Relaxed structures from a DFT study of AlF2 adsorbed on Mo(321)

They can include metastable forms and reference structures, such as a clean host or a free molecule. Learned potentials proposed many of the starting structures, and made any amorphous part.

A slab (AlF2Mo66), relaxed in rev-vdW-DF2 with the first 30 atoms held:
69
Lattice="9.9571 0 0 -1.9914 11.1768 0 0 0 25" pbc="T T F"
Mo 0 0 6
Mo 7.966 1.863 6
Mo 5.974 3.726 6
Mo 3.983 5.588 6
Mo 1.991 7.451 6
Mo 0 9.314 6
Mo 2.987 0.532 6.841
Mo 0.996 2.395 6.841
Mo 8.961 4.258 6.841
Mo 6.97 6.121 6.841
Mo 4.978 7.983 6.841
Mo 2.987 9.846 6.841
Mo 5.974 1.065 7.683
Mo 3.983 2.927 7.683
Mo 1.991 4.79 7.683
Mo 0 6.653 7.683
Mo 7.966 8.516 7.683
Mo 5.974 10.379 7.683
Mo 8.961 1.597 8.525
Mo 6.97 3.46 8.525
Mo 4.978 5.322 8.525
Mo 2.987 7.185 8.525
Mo 0.996 9.048 8.525
Mo -0.996 10.911 8.525
Mo 3.983 0.266 9.366
Mo 1.991 2.129 9.366
Mo 0 3.992 9.366
Mo 7.966 5.854 9.366
Mo 5.974 7.717 9.366
Mo 3.983 9.58 9.366
Mo 6.99 0.783 10.223
Mo 4.998 2.648 10.205
Mo 3.009 4.518 10.215
Mo 1.013 6.383 10.214
Mo -0.979 8.247 10.217
Mo 6.986 10.109 10.228
Mo 0.038 1.296 11.069
Mo 8.01 3.163 11.067
Mo 6.016 5.036 11.067
Mo 4.02 6.899 11.065
Mo 2.03 8.759 11.07
Mo 0.039 10.621 11.071
Mo 3.004 1.856 11.886
Mo 1.043 3.714 11.891
Mo -0.959 5.575 11.904
Mo 7.003 7.421 11.911
Mo 5.015 9.29 11.908
Mo 3.022 11.154 11.924
Mo 5.955 2.396 12.747
Mo 3.993 4.251 12.76
Mo 1.999 6.106 12.772
Mo 0.019 7.971 12.768
Mo 7.982 9.821 12.787
Mo 7.984 0.516 12.857
Mo 0.99 1.065 13.482
Mo 8.975 2.948 13.467
Mo 6.93 4.786 13.509
Mo 4.94 6.673 13.481
Mo 2.948 8.533 13.487
Mo 0.97 10.415 13.478
Mo 2.005 3.422 14.219
Mo -0.037 5.307 14.222
Mo 7.941 7.143 14.222
Mo 5.933 9.016 14.244
Mo 3.957 1.636 14.274
Mo 3.993 10.825 14.266
Al 6.969 2.224 15.233
F 5.611 1.066 15.927
F 7.534 2.72 16.731

A slab (AlF2Mo66), relaxed in rev-vdW-DF2 with the first 30 atoms held:
69
Lattice="9.9571 0 0 -1.9914 11.1768 0 0 0 25" pbc="T T F"
Mo 0 0 6
Mo 7.966 1.863 6
Mo 5.974 3.726 6
Mo 3.983 5.588 6
Mo 1.991 7.451 6
Mo 0 9.314 6
Mo 2.987 0.532 6.841
Mo 0.996 2.395 6.841
Mo 8.961 4.258 6.841
Mo 6.97 6.121 6.841
Mo 4.978 7.983 6.841
Mo 2.987 9.846 6.841
Mo 5.974 1.065 7.683
Mo 3.983 2.927 7.683
Mo 1.991 4.79 7.683
Mo 0 6.653 7.683
Mo 7.966 8.516 7.683
Mo 5.974 10.379 7.683
Mo 8.961 1.597 8.525
Mo 6.97 3.46 8.525
Mo 4.978 5.322 8.525
Mo 2.987 7.185 8.525
Mo 0.996 9.048 8.525
Mo -0.996 10.911 8.525
Mo 3.983 0.266 9.366
Mo 1.991 2.129 9.366
Mo 0 3.992 9.366
Mo 7.966 5.854 9.366
Mo 5.974 7.717 9.366
Mo 3.983 9.58 9.366
Mo 6.99 0.784 10.208
Mo 5.003 2.652 10.218
Mo 3.008 4.519 10.216
Mo 1.015 6.379 10.215
Mo -0.978 8.244 10.223
Mo 6.991 10.098 10.22
Mo 0.036 1.298 11.066
Mo 8.011 3.169 11.071
Mo 6.014 5.035 11.068
Mo 4.025 6.895 11.071
Mo 2.032 8.756 11.073
Mo 0.043 10.612 11.07
Mo 3.037 1.849 11.89
Mo 1.031 3.704 11.912
Mo -0.957 5.561 11.907
Mo 7.001 7.43 11.914
Mo 5.018 9.285 11.905
Mo 3.014 11.161 11.902
Mo 7.959 0.519 12.763
Mo 5.996 2.399 12.759
Mo 4.001 4.241 12.77
Mo 2.022 6.108 12.772
Mo 0.027 7.959 12.778
Mo 7.986 9.824 12.811
Mo 0.993 1.063 13.482
Mo 8.935 2.945 13.512
Mo 6.94 4.804 13.478
Mo 4.951 6.689 13.495
Mo 2.979 8.534 13.481
Mo 0.961 10.382 13.493
Mo 3.953 1.585 14.213
Mo 1.963 3.427 14.225
Mo -0.012 5.295 14.229
Mo 7.946 7.138 14.231
Mo 3.945 10.924 14.2
Mo 6.027 8.991 14.306
Al 8.895 0.453 15.287
F 6.558 10.06 16.119
F 8.784 1.539 16.57

A slab (AlF2Mo66), relaxed in rev-vdW-DF2 with the first 30 atoms held:
69
Lattice="9.9571 0 0 -1.9914 11.1768 0 0 0 25" pbc="T T F"
Mo 0 0 6
Mo 7.966 1.863 6
Mo 5.974 3.726 6
Mo 3.983 5.588 6
Mo 1.991 7.451 6
Mo 0 9.314 6
Mo 2.987 0.532 6.841
Mo 0.996 2.395 6.841
Mo 8.961 4.258 6.841
Mo 6.97 6.121 6.841
Mo 4.978 7.983 6.841
Mo 2.987 9.846 6.841
Mo 5.974 1.065 7.683
Mo 3.983 2.927 7.683
Mo 1.991 4.79 7.683
Mo 0 6.653 7.683
Mo 7.966 8.516 7.683
Mo 5.974 10.379 7.683
Mo 8.961 1.597 8.525
Mo 6.97 3.46 8.525
Mo 4.978 5.322 8.525
Mo 2.987 7.185 8.525
Mo 0.996 9.048 8.525
Mo -0.996 10.911 8.525
Mo 3.983 0.266 9.366
Mo 1.991 2.129 9.366
Mo 0 3.992 9.366
Mo 7.966 5.854 9.366
Mo 5.974 7.717 9.366
Mo 3.983 9.58 9.366
Mo 6.991 0.784 10.22
Mo 4.999 2.646 10.208
Mo 3.012 4.515 10.218
Mo 1.017 6.382 10.216
Mo -0.976 8.242 10.215
Mo 6.988 10.107 10.223
Mo 0.043 1.298 11.069
Mo 8.002 3.161 11.066
Mo 6.019 5.032 11.071
Mo 4.023 6.898 11.067
Mo 2.034 8.758 11.071
Mo 0.041 10.619 11.073
Mo 3.015 1.848 11.902
Mo 1.045 3.713 11.889
Mo -0.96 5.568 11.911
Mo 7.009 7.425 11.907
Mo 5.01 9.293 11.914
Mo 3.028 11.148 11.906
Mo 7.987 0.511 12.812
Mo 5.969 2.382 12.765
Mo 4.005 4.262 12.758
Mo 2.01 6.105 12.77
Mo 0.031 7.971 12.772
Mo 7.993 9.822 12.778
Mo 0.963 1.067 13.492
Mo 8.961 2.927 13.481
Mo 6.946 4.809 13.51
Mo 4.95 6.668 13.477
Mo 2.96 8.552 13.495
Mo 0.988 10.398 13.481
Mo 3.944 1.612 14.2
Mo 1.963 3.447 14.214
Mo -0.027 5.292 14.225
Mo 7.955 7.158 14.229
Mo 5.955 9.003 14.232
Mo 4.038 10.851 14.306
Al 6.907 2.316 15.29
F 6.55 0.747 16.118
F 6.811 3.393 16.58

A slab (AlF2Mo66), relaxed in rev-vdW-DF2 with the first 30 atoms held:
69
Lattice="9.9571 0 0 -1.9914 11.1768 0 0 0 25" pbc="T T F"
Mo 0 0 6
Mo 7.966 1.863 6
Mo 5.974 3.726 6
Mo 3.983 5.588 6
Mo 1.991 7.451 6
Mo 0 9.314 6
Mo 2.987 0.532 6.841
Mo 0.996 2.395 6.841
Mo 8.961 4.258 6.841
Mo 6.97 6.121 6.841
Mo 4.978 7.983 6.841
Mo 2.987 9.846 6.841
Mo 5.974 1.065 7.683
Mo 3.983 2.927 7.683
Mo 1.991 4.79 7.683
Mo 0 6.653 7.683
Mo 7.966 8.516 7.683
Mo 5.974 10.379 7.683
Mo 8.961 1.597 8.525
Mo 6.97 3.46 8.525
Mo 4.978 5.322 8.525
Mo 2.987 7.185 8.525
Mo 0.996 9.048 8.525
Mo -0.996 10.911 8.525
Mo 3.983 0.266 9.366
Mo 1.991 2.129 9.366
Mo 0 3.992 9.366
Mo 7.966 5.854 9.366
Mo 5.974 7.717 9.366
Mo 3.983 9.58 9.366
Mo 6.991 0.793 10.215
Mo 5 2.657 10.219
Mo 3.011 4.517 10.218
Mo 1.02 6.378 10.221
Mo -0.974 8.23 10.205
Mo 6.985 10.101 10.196
Mo 0.038 1.311 11.055
Mo 8.009 3.17 11.065
Mo 6.019 5.034 11.076
Mo 4.03 6.899 11.079
Mo 2.03 8.757 11.074
Mo 0.042 10.612 11.065
Mo 3.023 1.84 11.916
Mo 1.041 3.692 11.909
Mo -0.958 5.562 11.912
Mo 6.998 7.424 11.915
Mo 4.994 9.301 11.882
Mo 3.023 11.165 11.899
Mo 7.975 0.532 12.739
Mo 7.942 9.826 12.681
Mo 6.001 2.389 12.772
Mo 4.023 4.248 12.771
Mo 2.033 6.095 12.777
Mo 0.02 7.956 12.781
Mo 0.973 1.06 13.525
Mo 8.948 2.926 13.481
Mo 6.959 4.817 13.493
Mo 4.991 6.707 13.498
Mo 2.971 8.536 13.49
Mo 0.943 10.37 13.527
Mo 3.947 1.573 14.226
Mo 1.988 3.435 14.235
Mo 0.003 5.265 14.231
Mo 3.941 10.909 14.208
Mo 8.058 7.128 14.296
Mo 5.987 9.108 14.264
Al -1.292 9.81 15.232
F 7.046 10.038 16.013
F -1.15 8.224 16.071

A slab (AlF2Mo66), relaxed in rev-vdW-DF2 with the first 30 atoms held:
69
Lattice="9.9571 0 0 -1.9914 11.1768 0 0 0 25" pbc="T T F"
Mo 0 0 6
Mo 7.966 1.863 6
Mo 5.974 3.726 6
Mo 3.983 5.588 6
Mo 1.991 7.451 6
Mo 0 9.314 6
Mo 2.987 0.532 6.841
Mo 0.996 2.395 6.841
Mo 8.961 4.258 6.841
Mo 6.97 6.121 6.841
Mo 4.978 7.983 6.841
Mo 2.987 9.846 6.841
Mo 5.974 1.065 7.683
Mo 3.983 2.927 7.683
Mo 1.991 4.79 7.683
Mo 0 6.653 7.683
Mo 7.966 8.516 7.683
Mo 5.974 10.379 7.683
Mo 8.961 1.597 8.525
Mo 6.97 3.46 8.525
Mo 4.978 5.322 8.525
Mo 2.987 7.185 8.525
Mo 0.996 9.048 8.525
Mo -0.996 10.911 8.525
Mo 3.983 0.266 9.366
Mo 1.991 2.129 9.366
Mo 0 3.992 9.366
Mo 7.966 5.854 9.366
Mo 5.974 7.717 9.366
Mo 3.983 9.58 9.366
Mo 6.993 0.788 10.216
Mo 4.998 2.657 10.217
Mo 3.007 4.516 10.22
Mo 1.016 6.375 10.215
Mo -0.973 8.237 10.209
Mo 6.991 10.101 10.218
Mo 0.042 1.303 11.063
Mo 8.003 3.168 11.07
Mo 6.017 5.033 11.074
Mo 4.021 6.889 11.069
Mo 2.04 8.753 11.071
Mo 0.033 10.622 11.058
Mo 3.022 1.838 11.907
Mo 1.036 3.696 11.905
Mo -0.966 5.568 11.922
Mo 7.001 7.428 11.894
Mo 5.006 9.296 11.903
Mo 3.032 11.165 11.905
Mo 7.988 0.523 12.774
Mo 6 2.384 12.768
Mo 4.015 4.238 12.778
Mo 2.02 6.094 12.787
Mo 0.011 7.967 12.763
Mo 7.97 9.829 12.751
Mo 0.967 1.073 13.487
Mo 8.937 2.927 13.477
Mo 6.944 4.835 13.499
Mo 4.971 6.668 13.486
Mo 2.969 8.525 13.495
Mo 0.972 10.389 13.5
Mo 3.959 1.571 14.225
Mo 1.967 3.425 14.236
Mo -0.006 5.254 14.224
Mo 5.94 9.032 14.206
Mo 3.951 10.895 14.223
Mo 7.993 7.171 14.3
Al 0.502 8.278 15.362
F -1.132 8.132 16.109
F 1.563 7.911 16.607
